Relaxed surfaces of La6SbI8 (R-3)

Miller indices refer to the conventional cell with roughly a = 7.9 Å, c = 34.9 Å. A slab's termination, or an adsorbate's site, needn't be the most stable one. Unless it was free, the lattice is the bulk crystal's, which may come from another functional.

A (0001) slab with H added as an adsorbate (1 H, 8 I, 6 La and 1 Sb atoms), relaxed in RPBE with the first 9 atoms held:
16
Lattice="7.7885 0 0 -3.8943 6.745 0 0 0 23.3137" pbc="T T F"
I 1.293 2.241 6.455
I -2.6 4.505 6.455
I 1.308 6.744 6.455
La 2.57 0.001 8.548
La 6.503 2.226 8.548
La 2.61 4.519 8.548
Sb 0 0 10.407
I 3.894 2.248 10.408
I 0 4.497 10.406
La 1.1 2.384 12.435
La -2.372 4.606 12.436
La 1.278 6.499 12.436
H 0.002 4.499 13.043
I 2.524 0.212 14.498
I 6.347 2.077 14.492
I 2.819 4.455 14.494

A (0001) slab with H added as an adsorbate (1 H, 8 I, 6 La and 1 Sb atoms), relaxed in RPBE with the first 9 atoms held:
16
Lattice="7.7885 0 0 -3.8943 6.745 0 0 0 23.3137" pbc="T T F"
I 1.293 2.241 6.455
I -2.6 4.505 6.455
I 1.308 6.744 6.455
La 2.57 0.001 8.548
La 6.503 2.226 8.548
La 2.61 4.519 8.548
Sb 0 0 10.407
I 3.894 2.248 10.408
I 0 4.497 10.406
La 5.463 0 12.459
La 1.164 2.015 12.458
La -2.731 4.73 12.458
H 0 0 13.066
I 2.799 0 14.519
I -1.399 2.424 14.519
I 2.495 4.321 14.52

A (0001) slab (8 I, 6 La and 1 Sb atoms), relaxed in RPBE with the first 9 atoms held:
15
Lattice="7.7885 0 0 -3.8943 6.745 0 0 0 23.3137" pbc="T T F"
I 1.293 2.241 6.455
I -2.6 4.505 6.455
I 1.308 6.744 6.455
La 2.57 0.001 8.548
La 6.503 2.226 8.548
La 2.61 4.519 8.548
Sb 0 0 10.407
I 3.894 2.248 10.408
I 0 4.497 10.406
La 5.218 0 12.27
La 1.286 2.227 12.269
La -2.609 4.518 12.269
I 2.585 0 14.361
I -1.292 2.239 14.361
I 2.601 4.506 14.362

A (0001) slab with OH added as an adsorbate (1 H, 8 I, 6 La, 1 O and 1 Sb atoms), relaxed in RPBE with the first 9 atoms held:
17
Lattice="7.7885 0 0 -3.8943 6.745 0 0 0 23.3137" pbc="T T F"
I 1.293 2.241 6.455
I -2.6 4.505 6.455
I 1.308 6.744 6.455
La 2.57 0.001 8.548
La 6.503 2.226 8.548
La 2.61 4.519 8.548
Sb 0 0 10.407
I 3.894 2.248 10.408
I 0 4.497 10.406
La 1.16 2.027 12.478
La -2.727 4.723 12.474
La 1.545 6.736 12.462
O 3.884 6.744 13.411
H 7.767 0.006 14.386
I 6.292 2.583 14.591
I 2.402 4.151 14.594
I -0.909 6.738 14.596

A (0001) slab with OH added as an adsorbate (1 H, 8 I, 6 La, 1 O and 1 Sb atoms), relaxed in RPBE with the first 9 atoms held:
17
Lattice="7.7885 0 0 -3.8943 6.745 0 0 0 23.3137" pbc="T T F"
I 1.293 2.241 6.455
I -2.6 4.505 6.455
I 1.308 6.744 6.455
La 2.57 0.001 8.548
La 6.503 2.226 8.548
La 2.61 4.519 8.548
Sb 0 0 10.407
I 3.894 2.248 10.408
I 0 4.497 10.406
La 5.18 4.512 12.189
La 1.318 6.74 12.189
I 2.831 4.902 14.546
I 5.851 2.199 14.633
I -1.023 6.169 14.632
La 1.231 2.137 14.744
O 1.258 2.188 16.82
H 1.259 2.2 17.787

A (0001) slab with OH added as an adsorbate (1 H, 8 I, 6 La, 1 O and 1 Sb atoms), relaxed in RPBE with the first 9 atoms held:
17
Lattice="7.7885 0 0 -3.8943 6.745 0 0 0 23.3137" pbc="T T F"
I 1.293 2.241 6.455
I -2.6 4.505 6.455
I 1.308 6.744 6.455
La 2.57 0.001 8.548
La 6.503 2.226 8.548
La 2.61 4.519 8.548
Sb 0 0 10.407
I 3.894 2.248 10.408
I 0 4.497 10.406
La 1.134 2.342 12.439
La -2.432 4.592 12.439
La 1.299 6.557 12.439
O 0.001 4.497 13.265
H 0.001 4.497 14.239
I 2.412 0.323 14.587
I 6.302 1.927 14.587
I 2.969 4.495 14.587

A (0001) slab (8 I, 6 La and 1 Sb atoms), relaxed in r2SCAN+rVV10:
15
Lattice="7.7885 0 0 -3.8943 6.745 0 0 0 23.3157" pbc="T T F"
I 1.291 2.238 7.822
I -2.602 4.508 7.822
I 1.311 6.744 7.822
La 2.582 0.001 9.857
La 6.497 2.235 9.857
La 2.604 4.509 9.857
Sb 0 0 11.658
I 3.894 2.248 11.659
I 0 4.497 11.656
La 1.29 2.236 13.459
La -2.603 4.51 13.459
La 1.313 6.744 13.459
I 2.584 0.001 15.494
I 6.496 2.237 15.494
I 2.603 4.507 15.494

A (0001) slab with I8La4Sb beyond the crystal's formula (48 I, 34 La and 6 Sb atoms), relaxed in r2SCAN+rVV10:
88
Lattice="7.7885 0 0 0 13.4901 0 0 0 45.4277" pbc="T T F"
I 1.307 6.746 7.824
I 5.202 4.494 7.879
I 5.202 8.997 7.88
I 5.193 0 8.031
I 1.356 2.263 7.957
I 1.355 11.228 7.958
La 2.58 4.526 9.844
La 2.581 8.966 9.844
La 6.607 2.186 9.853
La 6.485 6.745 9.876
La 6.607 11.305 9.854
I 3.807 2.064 11.582
I 0.022 4.499 11.647
I 0.022 8.991 11.648
I 3.806 11.428 11.58
Sb 0.127 0.001 11.672
Sb 3.902 6.745 11.68
La 5.24 4.479 13.429
La 5.239 9.013 13.428
La 5.332 -0.001 13.543
La 1.184 2.264 13.526
La 1.299 6.744 13.472
La 1.186 11.228 13.525
I 2.599 0.001 15.473
I 2.651 4.508 15.469
I 6.457 6.747 15.481
I 2.649 8.982 15.469
I 6.445 2.262 15.582
I 6.447 11.227 15.582
I 1.297 2.258 18.878
I 5.201 4.504 18.892
I 1.295 6.738 18.872
I 5.184 8.995 18.888
I 1.31 11.239 18.879
I 5.18 13.482 18.894
La 6.506 2.267 20.913
La 2.569 4.501 20.907
La 6.51 6.733 20.914
La 2.602 9.007 20.912
La 6.472 11.237 20.911
La 2.595 13.471 20.914
I 3.891 2.25 22.711
Sb 0 4.497 22.714
I 3.898 6.743 22.716
I 0.005 8.997 22.716
Sb 3.894 11.242 22.714
I 7.783 13.486 22.712
La 1.278 2.261 24.513
La 5.22 4.492 24.52
La 1.283 6.727 24.515
La 5.194 9.012 24.513
La 1.316 11.247 24.517
La 5.187 13.476 24.515
I 2.588 4.49 26.535
I 6.491 6.735 26.55
I 2.609 9.002 26.534
I 6.478 11.245 26.548
I 2.604 13.488 26.54
I 6.494 2.255 26.556
I 1.344 6.731 29.846
I 1.342 11.256 29.846
I 1.332 2.247 29.947
I 5.14 0.011 29.959
I 5.138 4.486 29.959
I 5.189 8.993 29.955
La 6.604 6.73 31.901
La 2.456 8.995 31.884
La 6.603 11.256 31.902
La 6.489 2.249 31.956
La 2.548 4.514 31.999
La 2.55 13.47 32
Sb 3.887 2.248 33.748
I 7.766 0.003 33.78
I 7.766 4.494 33.78
I 3.982 6.93 33.846
Sb 7.661 8.993 33.756
I 3.982 11.055 33.848
La 5.207 0.028 35.584
La 1.303 2.249 35.552
La 5.208 4.468 35.584
La 1.181 6.807 35.574
La 1.182 11.179 35.574
I 2.595 8.993 37.397
I 2.587 4.5 37.548
I 6.433 6.731 37.47
I 6.434 11.256 37.47
I 2.586 13.487 37.548
I 6.481 2.248 37.604

A (11-20) slab (24 I, 18 La and 3 Sb atoms), relaxed in r2SCAN+rVV10 with the first 15 atoms held:
45
Lattice="11.9355 0 0 -5.0824 12.4961 0 0 0 28.6313" pbc="T T F"
I 3.555 1.445 13.008
La 8.561 3.503 13.028
I 1.858 5.619 13.021
La 6.881 7.633 13.029
I 0.17 9.77 13.023
La 5.18 11.815 12.995
I 11.087 2.082 14.316
Sb -2.541 6.248 14.316
I -4.234 10.414 14.316
La 1.673 0.682 15.636
I 6.683 2.726 15.609
La -0.028 4.863 15.602
I 4.995 6.877 15.61
La -1.707 8.993 15.604
I 3.298 11.051 15.623
I 7.346 3.008 7.612
I 5.623 7.115 7.65
I 3.373 11.085 8.096
La 9.276 1.306 9.579
La 7.583 5.503 9.591
La 5.856 9.711 9.575
Sb 0.129 0.054 10.24
I -1.49 4.245 10.23
I -3.198 8.41 10.227
La 0.779 2.667 11.86
La -0.909 6.915 11.922
La -2.663 11.126 11.856
I 7.391 0.575 11.997
I 5.702 4.748 11.978
I 4.002 8.911 11.993
I 2.851 3.585 16.638
I -0.538 11.921 16.635
La 7.762 5.581 16.709
I 1.151 7.748 16.653
La 9.516 1.37 16.776
La 6.074 9.829 16.771
I 10.051 4.086 18.404
I 8.343 8.251 18.402
Sb 6.724 12.442 18.391
La -0.73 6.993 19.04
La 0.997 2.785 19.056
La -2.423 11.19 19.053
I 3.481 1.411 20.535
I 1.23 5.381 20.981
I -0.493 9.488 21.019

A (10-14) slab (24 I, 18 La and 3 Sb atoms), relaxed in r2SCAN+rVV10:
45
Lattice="7.7885 0 0 0 14.2519 0 0 0 34.4242" pbc="T T F"
I 6.541 1.041 7.872
La 1.374 0.071 9.388
I 2.655 2.949 9.569
I 3.918 12.422 9.983
La 5.187 1.143 10.841
I 6.422 4.216 11.27
La 6.457 11.477 11.752
Sb 7.768 14.177 12.063
I 1.298 9.852 12.438
La 1.241 2.707 12.534
I 2.585 5.726 13.04
La 2.584 12.783 13.027
I 3.886 1.371 13.772
La 5.19 4.225 14.37
I 5.124 11.262 14.584
I 6.482 7.218 14.713
La 6.539 14.206 14.897
I 0.012 2.806 15.462
La 1.317 5.633 16.073
I 1.354 12.681 16.113
I 2.582 8.618 16.481
La 2.598 1.459 16.699
Sb 3.894 4.256 17.212
La 5.191 7.053 17.725
I 5.206 14.147 17.943
I 6.435 10.083 18.312
La 6.471 2.879 18.351
I 7.777 5.706 18.962
La 1.25 8.559 19.527
I 1.306 1.295 19.712
I 2.664 11.502 19.84
La 2.598 4.287 20.054
I 3.903 7.142 20.652
I 5.203 2.787 21.384
La 5.204 9.982 21.398
La 6.547 5.806 21.89
I 6.491 12.912 21.987
Sb 0.021 8.588 22.361
La 1.332 11.287 22.672
I 1.367 4.297 23.154
La 2.601 7.369 23.583
I 3.871 10.342 24.442
I 5.133 5.563 24.855
La 6.414 8.442 25.036
I 1.248 7.472 26.552

A (10-14) slab (32 I, 24 La and 4 Sb atoms), relaxed in r2SCAN+rVV10:
60
Lattice="7.7885 0 0 0 14.2519 0 0 0 39.6567" pbc="T T F"
I 6.548 1.055 7.874
La 1.385 0.104 9.402
I 2.658 2.982 9.59
I 3.914 12.451 10.007
La 5.189 1.168 10.836
I 6.421 4.25 11.267
La 6.445 11.507 11.777
Sb 7.768 14.206 12.072
I 1.285 9.878 12.461
La 1.229 2.747 12.556
I 2.585 5.761 13.044
La 2.581 12.803 13.043
I 3.89 1.399 13.766
La 5.203 4.255 14.367
I 5.116 11.296 14.608
I 6.452 7.254 14.774
La 6.546 14.238 14.916
I 7.783 2.845 15.467
La 1.302 5.661 16.067
I 1.34 12.681 16.13
I 2.583 8.643 16.51
La 2.548 1.463 16.67
Sb 3.874 4.265 17.216
La 5.158 7.079 17.807
I 5.154 14.138 17.926
La 6.452 2.856 18.342
I 6.519 10.066 18.301
I 7.764 5.673 18.94
La 1.307 8.468 19.563
I 1.285 1.307 19.676
I 2.609 11.462 19.98
La 2.588 4.301 20.094
I 3.919 7.096 20.716
La 5.231 9.913 21.315
I 5.164 2.703 21.355
I 6.528 12.883 21.731
La 6.524 5.69 21.849
Sb 0.02 8.504 22.441
La 1.347 11.306 22.987
I 1.311 4.126 23.147
I 2.555 0.088 23.527
La 2.592 7.108 23.59
I 3.9 9.924 24.19
La 5.137 12.783 24.741
I 5.23 5.516 24.883
I 6.566 1.473 25.048
La 6.48 8.514 25.289
I 0.005 11.37 25.891
I 1.309 7.008 26.613
La 1.314 14.218 26.613
La 2.665 10.022 27.101
I 2.609 2.891 27.196
Sb 3.915 12.815 27.585
La 5.238 1.262 27.88
I 5.261 8.519 28.39
La 6.494 11.601 28.82
I 7.768 0.318 29.65
I 1.236 9.787 30.067
La 2.509 12.665 30.254
I 5.134 11.714 31.782

A (2-1-13) slab (24 I, 18 La and 3 Sb atoms), relaxed in r2SCAN+rVV10 with the first 15 atoms held:
45
Lattice="11.9355 0 0 2.5412 13.2486 0 0 0 25.3433" pbc="T T F"
I 4.995 1.332 11.507
I 5.839 5.756 11.493
I 6.683 10.156 11.494
La 8.561 7.514 12.027
La 7.721 3.079 12.059
La 9.422 11.949 12.057
Sb 9.394 0.487 12.672
I 10.243 4.903 12.671
I 11.087 9.32 12.672
La 11.908 2.275 13.286
La 12.769 6.709 13.317
La 13.609 11.145 13.285
I 2.711 4.067 13.849
I 4.399 12.891 13.837
I 3.555 8.468 13.85
I 4.89 3.607 7.22
I 6.624 12.492 7.171
I 5.407 8.126 7.639
La 7.055 5.568 8.638
La 7.889 9.889 8.64
La 6.227 1.084 8.672
I 8.837 2.904 8.767
Sb 9.627 7.312 8.792
I 10.538 11.69 8.77
La 11.197 4.806 9.828
La 12.022 9.048 9.832
La 10.362 0.304 9.861
I 1.14 2.087 10.145
I 2.024 6.47 10.176
I 2.825 10.894 10.153
I 6.569 3.33 15.191
I 7.37 7.754 15.168
I 8.255 12.137 15.198
La 8.427 0.67 15.482
La 9.308 5.175 15.511
La 10.133 9.418 15.515
I 10.792 2.533 16.574
Sb 11.702 6.911 16.551
I 12.493 11.32 16.576
La 1.506 4.334 16.703
La 2.339 8.655 16.706
La 3.167 13.139 16.671
I 3.987 6.098 17.705
I 4.504 10.617 18.124
I 2.77 1.731 18.173

A (11-23) slab (24 I, 18 La and 3 Sb atoms), relaxed in r2SCAN+rVV10 with the first 21 atoms held:
45
Lattice="11.9355 0 0 2.5412 13.2486 0 0 0 30.4434" pbc="T T F"
La 9.367 0.494 13.394
La 6.019 3.405 13.408
La 10.228 4.925 13.362
La 6.881 7.836 13.376
La 11.067 9.304 13.364
La 7.721 12.275 13.407
Sb 6.853 0.975 15.222
I 3.298 3.938 15.167
I 7.701 5.391 15.222
I 4.142 8.364 15.18
I 8.546 9.807 15.221
I 4.995 12.785 15.166
I 11.252 2.413 15.277
I 12.105 6.835 15.264
I 12.95 11.261 15.276
La 4.34 1.456 17.049
La 8.526 2.923 17.037
La 10.228 11.793 17.035
La 5.18 5.894 17.08
La 9.367 7.362 17.067
La 6.019 10.273 17.082
I 6.532 3.318 7.867
I 8.224 12.165 7.868
I 6.692 7.875 8.093
La 6.547 1.032 10.096
La 7.395 5.499 10.098
La 8.225 9.821 10.099
I 8.773 2.899 11.39
Sb 9.584 7.319 11.429
I 10.468 11.726 11.39
I 3.879 1.546 11.711
I 4.706 5.971 11.727
I 5.549 10.376 11.727
I 9.827 0.404 18.732
I 10.698 4.822 18.716
I 11.542 9.227 18.716
Sb 6.664 7.879 19.015
I 5.779 3.473 19.053
I 7.475 12.3 19.054
La 7.159 0.917 20.348
La 8.023 5.377 20.344
La 8.852 9.699 20.345
I 9.555 7.323 22.35
I 8.023 3.033 22.575
I 9.715 11.88 22.576

A (01-12) slab (16 I, 12 La and 2 Sb atoms), relaxed in r2SCAN+rVV10:
30
Lattice="7.7885 0 0 0 11.9355 0 0 0 28.9314" pbc="T T F"
I 1.283 4.617 7.706
I 3.91 8.011 8.848
La 6.438 5.993 8.851
I 5.133 3.282 9.816
La 1.377 9.42 10.305
La 2.643 5.427 10.578
I 6.535 11.169 10.555
Sb 0.046 6.932 11.35
I 1.409 2.611 11.874
La 5.216 8.503 11.9
La 6.55 4.409 12.541
I 2.712 10.479 12.943
I 3.922 6.005 13.5
La 1.272 7.755 14.041
I 5.284 1.712 14.069
La 2.623 3.41 14.891
I 6.399 9.453 14.863
I 7.761 5.16 15.431
I 1.182 0.686 15.989
La 5.133 6.755 16.39
La 6.466 2.662 17.032
I 2.486 8.554 17.058
Sb 3.848 4.233 17.582
La 1.252 5.738 18.353
I 5.147 11.931 18.377
La 2.517 1.745 18.627
I 6.55 7.883 19.115
I 7.773 3.154 20.083
La 5.245 5.172 20.08
I 2.611 6.548 21.226

A (2 -1 -1 15) slab (48 I, 36 La and 6 Sb atoms), relaxed in r2SCAN+rVV10 with the first 36 atoms held:
90
Lattice="13.4901 0 0 2.2483 22.4523 0 0 0 29.0207" pbc="T T F"
La 4.516 1.327 12.589
La 8.975 1.327 12.587
La 13.489 1.333 12.621
La 2.267 8.886 12.598
La 6.725 8.886 12.596
La 11.243 8.88 12.565
I 2.24 3.555 13.529
I 6.746 3.553 13.516
I 11.249 3.555 13.53
Sb 4.497 10.888 13.552
I 8.993 10.887 13.552
I 13.49 10.89 13.551
I 2.248 18.224 13.587
I 6.753 18.222 13.574
I 11.234 18.221 13.573
La 2.268 12.891 14.507
La 6.726 12.891 14.505
La 11.241 12.897 14.538
La 4.477 20.45 14.514
La 8.994 20.444 14.482
La 13.509 20.45 14.516
I 4.497 15.117 15.434
I 9.001 15.119 15.448
I 13.482 15.119 15.446
Sb 0 0 15.469
I 4.497 -0.001 15.469
I 8.993 0.001 15.469
I 2.257 7.333 15.492
I 6.738 7.333 15.49
I 11.241 7.335 15.505
La 2.23 2.002 16.422
La 11.261 2.003 16.424
La 4.498 9.556 16.4
La 9.012 9.562 16.433
La 13.47 9.561 16.432
La 6.744 2.008 16.456
I 2.279 6.644 7.527
I 6.72 6.691 7.478
I 11.238 6.105 8.115
La 9.02 8.133 9.244
La 13.457 8.13 9.243
La 4.505 8.17 9.252
I 4.486 18.161 9.292
I 13.502 18.161 9.295
Sb 11.24 10.32 9.509
I 2.244 10.412 9.497
I 6.753 10.426 9.5
I 8.992 17.848 9.606
La 9.089 12.181 10.832
La 13.401 12.171 10.826
La 4.493 12.233 10.898
La 2.25 19.786 10.905
La 6.802 19.795 10.894
La 11.182 19.793 10.892
I 4.504 21.944 11.356
Sb 8.993 21.941 11.395
I 13.483 21.941 11.354
I 2.215 14.473 11.563
I 6.772 14.468 11.568
I 11.251 14.498 11.592
I 4.495 6.559 11.945
I 8.998 6.549 11.974
I 13.487 6.549 11.973
I 4.5 4.34 17.048
I 8.989 4.34 17.046
I 13.491 4.329 17.076
I 8.984 18.843 17.429
I 4.53 18.868 17.458
I 13.463 18.873 17.453
Sb 11.242 11.4 17.626
I 2.241 11.397 17.664
I 6.752 11.4 17.666
La 9.053 13.547 18.129
La 13.433 13.546 18.126
La 4.495 13.554 18.116
La 2.252 21.108 18.123
La 6.834 21.17 18.195
La 11.146 21.16 18.189
I 11.243 15.493 19.414
I 2.252 0.476 19.524
I 11.234 0.463 19.521
Sb 6.747 0.568 19.511
I 2.259 15.18 19.729
I 6.733 15.18 19.726
La 13.482 2.719 19.769
La 4.53 2.758 19.778
La 8.966 2.756 19.777
I 6.749 4.783 20.906
I 2.217 4.244 21.494
I 11.267 4.198 21.542

A (10-11) slab (16 I, 12 La and 2 Sb atoms), relaxed in r2SCAN+rVV10:
30
Lattice="7.7885 0 0 -3.8943 11.2823 0 0 0 28.1697" pbc="T T F"
I 6.504 2.907 7.637
I -0.017 10.628 8.131
La 1.341 1.324 8.494
I 5.155 7.218 9.169
La 2.505 8.96 9.305
I 2.645 3.808 9.939
La 5.149 1.567 10.302
Sb 3.849 11.215 10.778
La -1.324 9.562 11.029
I 1.179 7.422 11.708
I 6.374 4.08 12.101
La 1.232 2.198 12.416
I 3.855 0.446 13.056
La 2.607 9.909 13.267
I -2.534 8.073 13.745
I 2.534 4.553 14.425
La 5.181 2.717 14.902
I 0.039 0.898 15.114
La -1.232 10.429 15.754
I 1.414 8.546 16.069
I -1.179 5.205 16.461
La 1.324 3.064 17.141
Sb 3.94 1.411 17.391
La 2.639 11.059 17.867
I -2.645 8.818 18.23
La 5.283 3.666 18.865
I 2.633 5.409 19.001
La 2.553 0.021 19.676
I 0.017 1.999 20.038
I 1.284 9.72 20.533

A (3-1-24) slab (40 I, 30 La and 5 Sb atoms), relaxed in r2SCAN+rVV10 with the first 29 atoms held:
75
Lattice="11.9355 0 0 5.0824 19.9699 0 0 0 27.9885" pbc="T T F"
La 11.908 0.998 11.833
I 8.38 11.037 11.867
I 2.711 2.863 12.056
La 11.102 12.864 12.068
I 13.628 14.757 12.37
La 16.15 16.664 12.636
I 7.536 6.691 12.694
La 10.262 8.51 12.915
I 6.94 18.482 12.858
I 12.784 10.416 13.182
I 6.683 2.34 13.495
La 3.375 12.309 13.484
La 9.422 4.205 13.719
I 6.097 14.136 13.685
Sb 11.935 6.075 13.994
La 2.513 7.945 14.27
I 10.921 17.984 14.304
I 5.252 9.81 14.493
La 13.643 19.811 14.505
I 11.087 1.735 14.807
La 1.673 3.641 15.073
I 10.078 13.638 15.13
I 4.399 5.459 15.295
La 12.804 15.457 15.352
I 15.325 17.363 15.618
I 9.225 9.287 15.932
La 5.916 19.257 15.921
I 3.555 1.114 16.122
La 11.963 11.153 16.156
I 7.868 12.736 7.653
I 7.385 8.212 7.876
I 12.735 16.654 7.954
La 10.36 14.536 8.49
I 0.792 0.301 8.747
Sb 12.087 12.09 8.898
La 15.392 18.224 8.887
I 6.351 4.032 9.015
La 9.526 10.344 9.062
La 14.338 14.166 9.464
I 5.323 15.791 9.64
I 11.343 7.787 9.666
La 8.681 6.088 9.879
I 10.223 19.679 10.059
La 13.679 9.853 10.336
I 4.42 11.675 10.351
I 10.308 3.433 10.489
La 7.672 1.538 10.635
La 12.775 5.385 11.206
I 3.579 7.203 11.203
La 12.019 17.233 11.193
I 9.212 15.417 11.28
Sb 14.475 19.117 11.616
Sb 14.479 13.003 16.372
I 7.806 16.703 16.709
I 8.356 4.947 16.786
La 11.096 6.765 16.783
La 4.998 14.888 16.795
La 4.264 10.613 17.354
I 13.563 8.717 17.5
I 7.516 0.475 17.637
La 10.192 2.298 17.652
I 6.795 12.442 17.929
La 3.254 6.062 18.109
I 12.527 4.364 18.322
I 11.695 16.329 18.349
La 14.615 17.954 18.525
La 2.409 1.807 18.927
I 5.584 8.119 18.973
Sb 11.784 0.06 19.091
La 13.561 13.897 19.101
I 11.144 11.85 19.241
La 6.658 17.584 19.498
I 4.283 15.467 20.034
I 4.55 3.939 20.112
I 9.15 19.385 20.335

A (2-1-16) slab (32 I, 24 La and 4 Sb atoms), relaxed in r2SCAN+rVV10 with the first 30 atoms held:
60
Lattice="13.4901 0 0 4.4967 13.5239 0 0 0 25.3813" pbc="T T F"
I 4.497 9.18 11.004
I 9.001 9.189 11.015
I 13.482 9.188 11.014
La 2.267 2.335 11.088
La 6.725 2.334 11.086
La 11.243 2.316 11.06
Sb 4.497 4.553 11.099
I 8.993 4.552 11.1
I 13.49 4.554 11.098
La 2.268 6.772 11.111
La 6.726 6.771 11.11
La 11.241 6.79 11.138
I 4.489 13.441 11.182
I 8.993 13.449 11.194
I 13.498 13.442 11.184
La 4.498 4.559 14.244
I 6.737 11.431 14.198
I 11.243 11.423 14.187
I 15.746 11.431 14.199
La 9.012 4.578 14.271
La 13.47 4.577 14.27
I 6.745 6.797 14.282
Sb 11.242 6.796 14.282
I 15.738 6.795 14.283
La 4.496 9.033 14.321
La 9.013 9.014 14.295
La 13.471 9.013 14.294
I 2.257 2.161 14.367
I 6.738 2.16 14.366
I 11.241 2.168 14.378
I 6.773 11.56 7.338
I 11.214 11.562 7.322
I 2.218 2.348 7.628
Sb 11.239 2.313 7.64
I 6.777 2.35 7.626
I 15.737 11.379 7.737
I 6.743 6.903 7.791
I 11.242 6.947 7.792
I 15.739 6.895 7.791
La 4.499 0.205 8.112
La 9.056 0.16 8.087
La 13.423 0.161 8.086
La 4.499 4.525 8.091
La 9.068 4.513 8.067
La 13.413 4.509 8.066
La 2.325 6.84 17.315
La 6.671 6.836 17.314
La 11.24 6.824 17.29
La 11.239 11.144 17.27
La 6.682 11.188 17.295
La 15.805 11.188 17.295
I 4.496 4.402 17.589
I 8.995 4.446 17.59
I 13.489 4.454 17.59
I 4.498 13.494 17.644
Sb 4.499 9.036 17.741
I 8.961 8.998 17.755
I 13.521 9 17.754
I 13.462 13.313 18.043
I 9.021 13.311 18.059

A (0001) slab with O added as an adsorbate (8 I, 6 La, 1 O and 1 Sb atoms), relaxed in RPBE with the first 9 atoms held:
16
Lattice="7.7885 0 0 -3.8943 6.745 0 0 0 23.3137" pbc="T T F"
I 1.293 2.241 6.455
I -2.6 4.505 6.455
I 1.308 6.744 6.455
La 2.57 0.001 8.548
La 6.503 2.226 8.548
La 2.61 4.519 8.548
Sb 0 0 10.407
I 3.894 2.248 10.408
I 0 4.497 10.406
La 5.083 4.512 12.298
La 1.286 2.433 12.72
O 2.815 4.208 12.682
La 1.61 6.059 12.872
I 6.172 2.116 14.406
I -1.5 6.678 14.456
I 1.46 4.265 15.59

A (0001) slab with O added as an adsorbate (8 I, 6 La, 1 O and 1 Sb atoms), relaxed in RPBE with the first 9 atoms held:
16
Lattice="7.7885 0 0 -3.8943 6.745 0 0 0 23.3137" pbc="T T F"
I 1.293 2.241 6.455
I -2.6 4.505 6.455
I 1.308 6.744 6.455
La 2.57 0.001 8.548
La 6.503 2.226 8.548
La 2.61 4.519 8.548
Sb 0 0 10.407
I 3.894 2.248 10.408
I 0 4.497 10.406
La 1.009 2.491 12.648
La -2.241 4.626 12.648
La 1.233 6.373 12.648
O 0 4.497 13.233
I 2.426 0.372 14.668
I 6.253 1.915 14.668
I 3.003 4.458 14.668

A (0001) slab with O added as an adsorbate (8 I, 6 La, 1 O and 1 Sb atoms), relaxed in RPBE with the first 9 atoms held:
16
Lattice="7.7885 0 0 -3.8943 6.745 0 0 0 23.3137" pbc="T T F"
I 1.293 2.241 6.455
I -2.6 4.505 6.455
I 1.308 6.744 6.455
La 2.57 0.001 8.548
La 6.503 2.226 8.548
La 2.61 4.519 8.548
Sb 0 0 10.407
I 3.894 2.248 10.408
I 0 4.497 10.406
La 5.618 -0.001 12.688
La 1.088 1.88 12.685
La -2.807 4.862 12.682
O -3.892 6.744 13.376
I 3.024 0 14.676
I -1.51 2.615 14.675
I 2.385 4.127 14.676
